Relaxed structures: Fm-3m LiF(100) on P4/nmm AgLaOS(001)

2 cells of LiF(100) on 1 of AgLaOS(001), with [010] along [100]; the film is strained by +2.2% and +2.2% in the plane and −1.1% along its normal. The learned potential PET-MAD placed the film on the substrate, for up to three pairs of terminations. DFT then relaxed up to 6 Å on each side of the interface, with the rest of the substrate held and the rest of the film rigid, and the same atoms of each slab alone.

The interface (4 Ag, 18 F, 4 La, 18 Li, 4 O and 4 S atoms), relaxed in r2SCAN+rVV10:
52
Lattice="4.0521 0 0 0 4.0521 0 0 0 50.4" pbc="T T F"
Ag 0.002 4.048 7.533
S 4.042 2.021 8.736
La 2.024 4.052 10.385
O 2.026 2.026 11.602
O 4.051 4.051 11.576
La 0 2.026 12.831
S 2.026 0 14.366
Ag 0 0 16.104
Ag 2.026 2.026 16.104
S 0 2.026 17.843
La 2.026 0 19.378
O 0.001 0.001 20.596
O 2.027 2.027 20.621
La 0.002 2.026 21.836
S 2.026 0.006 23.461
Ag 2.027 2.032 24.669
Li 2.034 0.016 27.135
F 2.034 2.042 27.148
F 0.007 0.016 27.154
Li 0.006 2.046 27.199
Li 0.009 0.016 29.105
F 2.033 0.017 29.12
F 0.008 2.043 29.128
Li 2.034 2.041 29.137
F 0.008 0.018 31.088
Li 2.033 0.017 31.089
Li 0.006 2.043 31.092
F 2.034 2.044 31.09
Li 0.008 0.018 33.054
F 2.034 0.018 33.054
F 0.008 2.044 33.054
Li 2.034 2.044 33.054
F 0.008 0.018 35.015
Li 2.034 0.018 35.015
Li 0.008 2.044 35.015
F 2.034 2.044 35.015
Li 0.008 0.018 36.975
F 2.034 0.018 36.975
F 0.008 2.044 36.975
Li 2.034 2.044 36.975
F 0.008 0.018 38.936
Li 2.034 0.018 38.936
Li 0.008 2.044 38.936
F 2.034 2.044 38.936
Li 0.014 0.02 40.912
F 2.034 0.018 40.899
F 0.009 2.043 40.899
Li 2.04 2.046 40.912
Li 2.036 0.017 42.823
Li 0.01 2.042 42.823
F 0.01 0.018 42.902
F 2.036 2.045 42.902

The strained slab of Fm-3m LiF(100) alone (18 F and 18 Li atoms), relaxed in r2SCAN+rVV10:
36
Lattice="4.0521 0 0 0 4.0521 0 0 0 28.8" pbc="T T F"
F 0.011 0.021 6.527
F 2.036 2.047 6.527
Li 2.036 0.016 6.587
Li 0.013 2.044 6.586
Li 0.008 0.019 8.505
F 2.037 0.021 8.516
F 0.01 2.047 8.516
Li 2.036 2.046 8.503
F 0.01 0.021 10.479
Li 2.034 0.022 10.48
Li 0.009 2.045 10.479
F 2.036 2.046 10.479
Li 0.009 0.021 12.444
F 2.035 0.021 12.444
F 0.009 2.047 12.444
Li 2.035 2.047 12.444
F 0.009 0.021 14.405
Li 2.035 0.021 14.405
Li 0.009 2.047 14.405
F 2.035 2.047 14.405
Li 0.009 0.021 16.365
F 2.035 0.021 16.365
F 0.009 2.047 16.365
Li 2.035 2.047 16.365
F 0.009 0.021 18.326
Li 2.035 0.021 18.326
Li 0.009 2.047 18.326
F 2.035 2.047 18.326
Li 0.016 0.023 20.302
F 2.036 0.021 20.289
F 0.01 2.047 20.289
Li 2.042 2.049 20.302
Li 2.038 0.02 22.213
Li 0.012 2.046 22.213
F 0.012 0.022 22.292
F 2.038 2.048 22.292
